Relaxed surfaces of CaBe2Te3 (Imm2)

Miller indices refer to the conventional cell with roughly a = 13.1 Å, b = 4.2 Å, c = 6.1 Å. A slab's termination, or an adsorbate's site, needn't be the most stable one. Unless it was free, the lattice is the bulk crystal's, which may come from another functional.

A (010) slab (10 Be, 5 Ca and 15 Te atoms), relaxed in r2SCAN with the first 6 atoms held:
30
Lattice="6.2807 0 0 0 12.9645 0 0 0 23.3961" pbc="T T F"
Te 4.015 0 11.698
Be 3.003 2.256 11.698
Te 4.796 3.955 11.698
Ca 3.035 6.482 11.698
Te 4.796 9.01 11.698
Be 3.003 10.709 11.698
Te 3.793 0 7.077
Te 4.812 3.811 7.529
Te 4.812 9.154 7.529
Ca 3.388 6.482 7.601
Be 3.255 2.087 8.076
Be 3.255 10.878 8.076
Ca 5.973 0 9.26
Te 0.932 6.482 9.415
Be 6.102 4.229 9.586
Be 6.102 8.736 9.586
Te 1.556 2.441 9.71
Te 1.556 10.524 9.71
Te 1.556 2.441 13.686
Te 1.556 10.524 13.686
Be 6.102 4.229 13.81
Be 6.102 8.736 13.81
Te 0.932 6.482 13.981
Ca 5.973 0 14.136
Be 3.255 2.087 15.32
Be 3.255 10.878 15.32
Ca 3.388 6.482 15.795
Te 4.812 3.811 15.867
Te 4.812 9.154 15.867
Te 3.793 0 16.319

A (312) slab (10 Be, 5 Ca and 15 Te atoms), relaxed in r2SCAN with the first 8 atoms held:
30
Lattice="7.5011 0 0 0.2911 10.4653 0 0 0 24.4326" pbc="T T F"
Te 2.951 6.046 10.406
Te 6.696 6.41 11.854
Te 3.455 2.471 12.21
Be 4.001 10.444 12.193
Ca 6.376 3.446 12.263
Be 1.568 6.951 12.288
Te 1.782 9.43 12.578
Te 5.527 9.795 14.026
Te 2.064 9.691 7.263
Ca 1.675 6.693 7.73
Te 6.052 6.205 7.827
Te 3.891 2.765 8.127
Be 3.524 0.337 8.382
Be 5.982 3.916 8.508
Te 0.291 2.843 9.635
Ca 0.528 10.251 9.823
Be 5.206 7.058 9.988
Be 2.66 3.584 10.108
Te 5.015 9.596 10.068
Te 2.456 5.876 14.284
Be 2.664 3.431 14.392
Be 0.341 10.203 14.477
Te 0.4 2.283 14.732
Ca 5.418 6.858 14.724
Ca 2.885 0.389 15.559
Be 1.097 6.762 16.03
Be 6.341 3.5 16.101
Te 4.047 3.04 16.375
Te 0.924 9.062 16.563
Te 6.907 5.543 17.086

A (310) slab (20 Be, 10 Ca and 30 Te atoms), relaxed in r2SCAN with the first 30 atoms held:
60
Lattice="9.5575 0 0 4.1273 11.8639 0 0 0 30.1895" pbc="T T F"
Te 8.599 1.906 11.832
Te 10.662 7.838 11.832
Te 3.42 4.534 12.087
Te 5.484 10.466 12.087
Te 7.286 5.688 12.342
Te 9.35 11.62 12.342
Be 6.964 1.047 13.525
Be 9.027 6.979 13.525
Ca 1.334 2.972 13.591
Ca 3.397 8.904 13.591
Be 5.282 4.957 13.657
Be 7.346 10.889 13.657
Te 5.846 2.864 14.84
Te 7.91 8.796 14.84
Te 10.225 5.492 15.095
Te 12.288 11.424 15.095
Te 2.469 0.713 15.35
Te 4.533 6.645 15.35
Be 4.211 2.005 16.532
Be 6.274 7.937 16.532
Ca 8.138 3.93 16.598
Ca 10.202 9.862 16.598
Be 2.529 5.915 16.665
Be 4.593 11.847 16.665
Te 3.093 3.821 17.847
Te 5.157 9.753 17.847
Te 5.408 0.518 18.102
Te 7.472 6.45 18.102
Te 9.274 1.671 18.357
Te 11.338 7.603 18.357
Ca 8.58 1.963 8.609
Te 1.798 0.84 8.942
Te 6.145 3.802 8.913
Te 8.351 9.575 8.899
Te 3.843 7.067 9.013
Te 9.767 4.928 9.232
Te 11.947 10.926 9.273
Ca 7.122 6.846 9.437
Be 6.566 10.628 9.921
Be 4.444 5.108 9.97
Ca 4.312 1.857 10.373
Be 11.599 6.16 10.386
Be 0.045 0.019 10.597
Be 10.101 9.97 10.593
Be 8.076 4.069 10.763
Be 1.514 3.061 19.523
Be 3.52 8.923 19.52
Be 7.347 0.853 19.581
Ca 5.083 5.033 19.793
Be 9.524 6.838 19.784
Be 4.688 1.302 20.226
Be 6.97 7.537 20.272
Ca 6.05 10.421 20.724
Te 10.172 4.797 20.94
Te 12.313 10.849 20.949
Te 8.727 8.714 21.128
Te 6.371 2.587 21.215
Te 2.646 1.506 21.301
Te 4.8 7.618 21.272
Ca 9.254 1.922 21.613
